Relaxed point defects in LuCl3AsBi (P-3)

Each is one defect in a periodic cell, named by the atoms that it adds and removes. Nearby atoms may have rearranged, and its site needn't be the most stable one. Unless it was free, the lattice is the bulk crystal's, which may come from another functional.

One interstitial H atom (As18Bi18Cl54HLu18, charge +1), loosely relaxed in r2SCAN+rVV10:
109
Lattice="10.1047 5.834 0 0 11.6679 0 0 0 27.906" pbc="T T T"
Lu 3.362 2.001 0
Lu 6.724 7.831 0.005
Lu 3.358 9.777 0.019
Cl 2.138 3.774 1.472
Cl 5.779 5.876 1.453
Cl 2.139 7.985 1.468
Cl 8.872 8.003 1.473
Cl 5.505 9.597 1.499
Cl 2.509 11.729 1.543
Cl 9.172 11.715 1.47
Cl 5.517 13.827 1.461
Cl 8.859 15.416 1.479
H 4.463 11.579 3.66
As 1.087 1.941 4.478
As 4.433 3.809 4.532
As 1.108 5.829 4.528
As 7.804 5.8 4.477
As 4.467 7.699 4.511
As 1.052 9.691 4.475
As 7.834 9.726 4.503
As 7.776 13.538 4.51
As 4.422 11.548 5.192
Bi 8.905 15.505 6.043
Bi 2.182 3.864 6.113
Bi 5.582 5.747 6.086
Bi 8.939 7.736 6.058
Bi 2.215 7.788 6.094
Bi 8.967 11.643 6.111
Bi 5.748 9.413 6.211
Bi 1.894 11.657 6.181
Bi 5.66 13.723 6.234
Cl 1.197 1.801 9.514
Cl 4.27 3.907 9.497
Cl 1.212 6.025 9.497
Cl 7.95 6.034 9.497
Cl 4.583 7.616 9.504
Cl 0.896 9.745 9.496
Cl 7.662 9.737 9.518
Cl 4.576 11.851 9.492
Cl 7.943 13.45 9.497
Lu 3.353 1.96 10.976
Lu 3.351 5.851 10.982
Lu 10.087 5.85 10.986
Lu 6.725 7.79 10.99
Lu 6.723 11.683 10.981
Lu 10.091 13.629 10.973
Cl 2.415 3.9 12.403
Cl 5.508 6.002 12.406
Cl 2.139 7.643 12.4
Cl 8.873 7.63 12.419
Cl 5.776 9.738 12.403
Cl 2.148 11.834 12.396
Cl 8.879 11.844 12.401
Cl 5.508 13.476 12.397
Cl 9.144 15.567 12.401
Cl 0.914 1.929 15.419
Cl 4.59 4.047 15.421
Cl 1.222 5.637 15.418
Cl 7.957 5.636 15.42
Cl 4.281 7.763 15.42
Cl 1.223 9.884 15.417
Cl 7.959 9.885 15.418
Cl 4.59 11.471 15.421
Cl 7.648 13.597 15.422
Lu 3.365 5.815 16.882
Lu 3.364 9.705 16.882
Lu 10.101 9.706 16.88
Lu 6.733 11.65 16.883
Lu 6.731 15.54 16.884
Lu 10.101 17.484 16.879
Cl 2.15 4.03 18.324
Cl 5.521 5.664 18.322
Cl 2.421 7.76 18.322
Cl 9.157 7.759 18.319
Cl 5.519 9.862 18.323
Cl 2.151 11.498 18.319
Cl 8.89 11.498 18.32
Cl 5.788 13.594 18.322
Cl 8.888 15.699 18.323
Bi 1.114 1.979 21.766
Bi 4.473 3.916 21.776
Bi 1.107 5.867 21.777
Bi 7.836 5.872 21.761
Bi 4.476 7.804 21.784
Bi 1.117 9.746 21.761
Bi 7.84 9.747 21.76
Bi 4.476 11.699 21.76
Bi 7.852 13.649 21.751
As 2.228 3.919 23.342
As 5.6 5.854 23.343
As 2.224 7.808 23.346
As 8.969 7.805 23.328
As 5.599 9.759 23.332
As 2.229 11.694 23.327
As 8.951 11.698 23.323
As 5.611 13.632 23.325
As 8.971 15.593 23.317
Cl 1.185 2.108 26.513
Cl 4.558 3.799 26.489
Cl 0.945 5.885 26.484
Cl 7.697 5.894 26.498
Cl 4.558 7.987 26.503
Cl 7.923 9.639 26.498
Cl 1.184 9.675 26.53
Cl 4.315 11.717 26.505
Cl 7.935 13.808 26.478
Lu 6.728 3.942 27.892
Lu 10.094 9.775 27.898
Lu 10.092 13.664 27.898

One interstitial H atom (As18Bi18Cl54HLu18, charge -1), loosely relaxed in r2SCAN+rVV10:
109
Lattice="10.1047 5.834 0 0 11.6679 0 0 0 27.906" pbc="T T T"
Lu 3.367 1.945 -0.002
Lu 10.103 13.613 -0.003
Cl 2.153 3.729 1.443
Cl 5.799 5.832 1.44
Cl 2.152 7.938 1.44
Cl 8.89 7.936 1.438
Cl 5.525 9.568 1.438
Cl 2.427 11.666 1.439
Cl 9.163 11.666 1.438
Cl 5.522 13.77 1.438
Cl 8.891 15.399 1.441
As 1.105 1.94 4.647
As 4.483 3.898 4.624
As 1.128 5.842 4.627
As 7.878 5.826 4.647
As 4.496 7.777 4.621
As 1.118 9.746 4.637
As 7.866 9.709 4.64
As 4.484 11.682 4.629
As 7.875 13.616 4.637
Bi 2.237 3.889 6.201
Bi 5.615 5.832 6.199
Bi 2.25 7.791 6.194
Bi 8.977 7.769 6.237
Bi 5.604 9.727 6.193
Bi 2.245 11.673 6.224
Bi 8.987 11.658 6.202
Bi 5.617 13.623 6.193
Bi 8.99 15.552 6.231
Cl 4.245 3.885 9.546
Cl 1.239 6.063 9.545
Cl 4.631 7.576 9.548
Cl 7.628 9.697 9.521
Cl 4.576 11.891 9.521
Cl 8.007 13.434 9.521
Cl 1.052 1.727 10.017
Cl 8.087 5.889 10.019
Cl 0.97 9.9 10.024
Lu 3.37 5.841 11.023
Lu 6.735 11.675 10.973
Lu 3.359 1.941 11.067
Lu 6.754 7.785 11.071
Lu 10.101 13.629 11.072
Lu 0 0.004 11.872
Cl 5.703 9.78 12.388
Cl 8.895 11.72 12.386
Cl 5.613 13.517 12.388
Cl 2.522 3.919 12.52
Cl 5.456 6.069 12.521
Cl 2.128 7.529 12.526
Cl 8.775 7.964 12.628
Cl 2.506 11.77 12.627
Cl 8.929 15.288 12.626
H 10.102 5.834 13.949
Cl 1.17 2.217 15.275
Cl 7.595 5.738 15.274
Cl 1.328 9.542 15.274
Cl 7.974 9.978 15.378
Cl 4.647 11.438 15.381
Cl 7.577 13.587 15.381
Cl 4.486 3.989 15.514
Cl 1.207 5.783 15.517
Cl 4.4 7.726 15.516
Lu 10.102 5.833 16.032
Lu -0.001 3.875 16.833
Lu 6.741 3.898 16.835
Lu 3.349 9.723 16.833
Lu 3.365 5.83 16.932
Lu 6.733 11.666 16.883
Cl 9.132 7.604 17.88
Cl 2.015 11.619 17.883
Cl 9.05 15.778 17.885
Cl 2.094 4.069 18.382
Cl 5.525 5.616 18.383
Cl 2.473 7.81 18.382
Cl 5.469 9.933 18.359
Cl 8.864 11.441 18.361
Cl 5.862 13.622 18.361
Bi 1.114 1.95 21.674
Bi 4.487 3.879 21.712
Bi 1.116 5.845 21.703
Bi 7.859 5.827 21.682
Bi 4.501 7.774 21.714
Bi 1.128 9.733 21.67
Bi 7.855 9.71 21.71
Bi 4.489 11.67 21.708
Bi 7.869 13.612 21.704
As 2.229 3.886 23.265
As 5.62 5.819 23.275
As 2.239 7.793 23.264
As 8.987 7.755 23.266
As 5.61 9.724 23.284
As 2.226 11.677 23.257
As 8.976 11.658 23.277
As 5.622 13.604 23.281
As 9 15.561 23.258
Cl 1.214 2.102 26.462
Cl 4.583 3.731 26.463
Cl 0.941 5.836 26.463
Cl 7.678 5.835 26.463
Cl 4.581 7.935 26.463
Cl 1.214 9.566 26.464
Cl 7.953 9.562 26.46
Cl 4.305 11.669 26.461
Cl 7.952 13.773 26.458
Lu 0.001 3.888 27.903
Lu 6.736 7.778 27.903
Lu 3.369 9.723 27.903
Lu 6.739 15.556 27.903

One interstitial H atom (As18Bi18Cl54HLu18, atomic moments summing to 0.7 μB), loosely relaxed in r2SCAN+rVV10:
109
Lattice="10.1047 5.834 0 0 11.6679 0 0 0 27.906" pbc="T T T"
Lu 3.34 1.957 0.027
Lu 6.704 3.901 0.041
Lu 6.7 7.797 0.04
Lu 3.339 9.737 0.035
Lu 10.073 9.737 0.028
Lu 10.068 13.626 0.041
Cl 2.141 3.772 1.453
Cl 5.758 5.848 1.478
Cl 2.122 7.952 1.478
Cl 8.841 7.987 1.507
Cl 5.49 9.585 1.483
Cl 2.433 11.685 1.504
Cl 9.126 11.674 1.48
Cl 5.49 13.774 1.479
Cl 8.839 15.382 1.513
As 1.118 2.014 4.514
As 4.532 3.903 4.61
As 1.073 5.939 4.604
As 7.854 5.861 4.593
As 1.09 9.778 4.598
As 4.477 7.819 4.672
As 7.732 9.783 4.836
As 4.548 11.62 4.846
As 7.808 13.586 4.805
Bi 2.244 3.986 6.124
Bi 5.638 5.89 6.215
Bi 9.048 7.791 6.194
Bi 2.234 7.889 6.222
Bi 2.158 11.78 6.199
Bi 8.987 15.648 6.234
Bi 9.041 11.705 6.365
Bi 5.563 13.717 6.373
Bi 5.599 9.766 6.549
H 6.646 11.529 8.068
Cl 8.047 13.76 9.349
Cl 7.924 9.41 9.419
Cl 4.162 11.743 9.394
Cl 4.163 3.902 9.462
Cl 1.25 6.068 9.458
Cl 4.599 7.518 9.486
Cl 1.093 1.838 9.615
Cl 7.928 5.88 9.606
Cl 0.991 9.772 9.596
Lu 6.696 11.634 10.142
Lu 3.331 5.825 10.999
Lu 6.732 7.766 10.988
Lu 3.341 13.591 10.97
Lu 10.052 13.608 10.955
Lu 10.08 5.826 11.057
Cl 5.735 9.874 11.982
Cl 8.722 11.714 11.98
Cl 5.662 13.389 11.963
Cl 2.453 3.875 12.45
Cl 5.469 6.018 12.446
Cl 2.082 7.57 12.439
Cl 8.811 7.562 12.514
Cl 2.126 11.881 12.494
Cl 9.182 15.514 12.478
Cl 0.932 1.921 15.433
Cl 4.573 4.025 15.42
Cl 1.21 5.647 15.421
Cl 7.942 5.652 15.436
Cl 4.291 7.754 15.417
Cl 1.202 9.855 15.431
Cl 7.966 9.874 15.365
Cl 4.578 11.454 15.364
Cl 7.638 13.6 15.365
Lu 3.363 9.704 16.847
Lu 10.087 9.703 16.849
Lu 6.728 11.642 16.798
Lu 3.361 5.809 16.86
Lu 6.728 15.522 16.851
Lu 10.098 17.477 16.869
Cl 2.127 4.04 18.319
Cl 5.508 5.629 18.32
Cl 2.443 7.76 18.319
Cl 9.159 7.76 18.317
Cl 5.519 9.878 18.29
Cl 2.151 11.48 18.318
Cl 8.858 11.48 18.293
Cl 5.802 13.566 18.293
Cl 8.876 15.69 18.318
Bi 7.849 13.607 21.748
Bi 1.114 1.937 21.752
Bi 4.476 3.873 21.764
Bi 1.107 5.828 21.759
Bi 7.84 5.829 21.752
Bi 4.481 7.766 21.764
Bi 1.11 9.708 21.755
Bi 7.843 9.71 21.751
Bi 4.474 11.658 21.757
As 2.228 3.882 23.329
As 5.6 5.82 23.332
As 2.232 7.768 23.332
As 8.972 7.767 23.322
As 5.603 9.715 23.327
As 2.224 11.658 23.324
As 8.959 11.659 23.32
As 5.608 13.595 23.327
As 8.967 15.553 23.321
Cl 1.171 2.093 26.515
Cl 4.558 3.742 26.499
Cl 7.662 5.849 26.525
Cl 0.9 5.853 26.5
Cl 4.547 7.944 26.507
Cl 1.172 9.592 26.519
Cl 7.92 9.572 26.498
Cl 4.271 11.679 26.495
Cl 7.919 13.788 26.503
